Relaxed structures: Pm-3n Nb3Au(111) on R-3m Bi2Te3(0001)

1 cell of Nb3Au(111) on 3 of Bi2Te3(0001), with [10-1] along [10-10]; the film is strained by +3.4% and +3.4% in the plane and −4.7% along its normal. The learned potential PET-MAD placed the film on the substrate, for up to three pairs of terminations. DFT then relaxed up to 6 Å on each side of the interface, with the rest of the substrate held and the rest of the film rigid, and the same atoms of each slab alone.

The strained slab of Pm-3n Nb3Au(111) alone (8 Au and 24 Nb atoms), relaxed in r2SCAN+rVV10:
32
Lattice="0 7.6092 0 -6.5898 -3.8046 0 0 0 24" pbc="T T F"
Nb -5.261 0.127 6.816
Nb -6.282 2.969 6.812
Nb -1.648 4.475 6.813
Au -4.4 5.059 7.22
Nb -2.074 -0.688 8.038
Nb -3.948 2.119 8.035
Nb -0.584 2.34 8.04
Au -0.004 5.061 8.977
Nb -6.071 -3.505 9.391
Nb -4.39 -0.621 9.39
Nb -2.728 4.089 9.393
Au -2.203 1.255 10.225
Nb -6.58 -0.736 10.919
Nb -4.882 2.264 10.923
Nb -1.737 6.04 10.921
Au -4.399 5.058 11.649
Nb -0.475 0.242 12.344
Nb -3.948 0.264 12.343
Nb -2.192 3.261 12.35
Au -0.006 5.06 13.087
Nb -6.075 -1.56 13.855
Nb -4.423 3.118 13.855
Nb -2.707 6.012 13.854
Au -2.205 1.251 14.278
Nb -4.805 0.376 15.24
Nb -1.67 3.945 15.238
Nb -0.143 7.058 15.236
Au -4.4 5.06 15.994
Nb -2.417 -0.533 16.465
Nb -0.552 1.98 16.462
Nb -3.656 2.323 16.464
Au -0.011 5.07 17.137

The interface (8 Au, 18 Bi, 24 Nb and 27 Te atoms), relaxed in r2SCAN+rVV10:
77
Lattice="0 7.6092 0 -6.5898 -3.8046 0 0 0 53.76" pbc="T T F"
Te -6.583 -3.8 6.735
Te -4.386 0.005 6.735
Te -2.189 3.81 6.735
Bi -4.386 -2.531 8.442
Bi -6.583 1.273 8.442
Bi -2.19 1.273 8.442
Te -6.586 -1.264 10.506
Te -2.193 -1.264 10.506
Te -4.39 2.54 10.506
Bi -4.393 0 12.543
Bi 0 0 12.543
Bi -2.197 3.805 12.543
Te -4.393 -2.536 14.262
Te -2.197 1.268 14.262
Te 0 5.073 14.262
Te -2.197 -1.268 17.274
Te -4.393 2.536 17.274
Te 0 2.536 17.274
Bi -4.393 0 18.993
Bi 0 0 18.993
Bi -2.197 3.805 18.993
Te -4.393 -2.536 21.032
Te -2.197 1.268 21.032
Te 0 5.073 21.032
Bi -2.197 -1.268 23.07
Bi -4.393 2.536 23.07
Bi 0 2.536 23.07
Te -4.393 0 24.789
Te 0 0 24.789
Te -2.197 3.805 24.789
Te -4.393 -2.536 27.801
Te -2.197 1.268 27.801
Te 0 5.073 27.801
Bi -2.197 -1.268 29.52
Bi -4.393 2.536 29.52
Bi 0 2.536 29.52
Te -4.435 0.068 31.586
Te -2.115 3.807 31.584
Te -0.036 7.536 31.585
Bi -4.39 5.071 33.024
Bi -2.187 1.264 33.577
Bi -6.579 1.257 34.953
Te -2.942 -1.101 35.644
Te -6.356 -2.022 35.654
Te -3.854 3.094 35.651
Au -2.19 1.257 36.809
Nb -5.079 0.091 37.253
Nb -6.319 3.136 37.258
Nb -1.747 4.351 37.254
Au -4.381 5.063 38.185
Nb -2.114 -0.72 38.711
Nb -3.933 2.185 38.713
Nb -0.509 2.305 38.71
Au -6.579 1.253 39.468
Nb -4.384 -0.54 40.098
Nb -6.12 4.055 40.095
Nb -2.641 4.058 40.101
Au -2.186 1.256 40.874
Nb -6.567 -0.702 41.563
Nb -4.891 2.242 41.564
Nb -1.689 6.028 41.561
Au -4.38 5.057 42.295
Nb -0.452 0.243 42.988
Nb -3.93 0.257 42.988
Nb -2.178 3.263 42.994
Au -6.577 1.254 43.72
Nb -6.04 -1.562 44.508
Nb -4.412 3.131 44.509
Nb -2.694 5.996 44.509
Au -2.187 1.249 44.888
Nb -4.822 0.431 45.913
Nb -1.583 3.945 45.913
Nb -0.157 6.998 45.912
Au -4.383 5.06 46.689
Nb -2.442 -0.477 47.078
Nb -0.56 1.914 47.076
Nb -3.569 2.34 47.076

The strained slab of Pm-3n Nb3Au(111) alone (8 Au and 24 Nb atoms), relaxed in r2SCAN+rVV10:
32
Lattice="0 7.6092 0 -6.5898 -3.8046 0 0 0 24" pbc="T T F"
Au -2.178 1.256 6.831
Nb -5.164 0.171 7.482
Nb -6.334 3.012 7.481
Nb -1.619 4.382 7.479
Au -4.373 5.061 7.94
Nb -2.061 -0.743 8.734
Nb -3.965 2.152 8.736
Nb -0.512 2.354 8.738
Au -6.571 1.255 9.652
Nb -4.357 -0.623 10.105
Nb -6.051 4.115 10.106
Nb -2.718 4.082 10.111
Au -2.18 1.255 10.904
Nb -6.559 -0.722 11.626
Nb -4.868 2.253 11.629
Nb -1.701 6.036 11.626
Au -4.375 5.057 12.35
Nb -0.448 0.243 13.043
Nb -3.925 0.257 13.043
Nb -2.173 3.263 13.048
Au -6.572 1.254 13.775
Nb -6.036 -1.562 14.563
Nb -4.407 3.131 14.564
Nb -2.69 5.996 14.564
Au -2.182 1.25 14.943
Nb -4.818 0.431 15.968
Nb -1.578 3.946 15.967
Nb -0.152 6.998 15.967
Au -4.379 5.061 16.744
Nb -2.437 -0.477 17.133
Nb -0.556 1.914 17.131
Nb -3.565 2.34 17.131
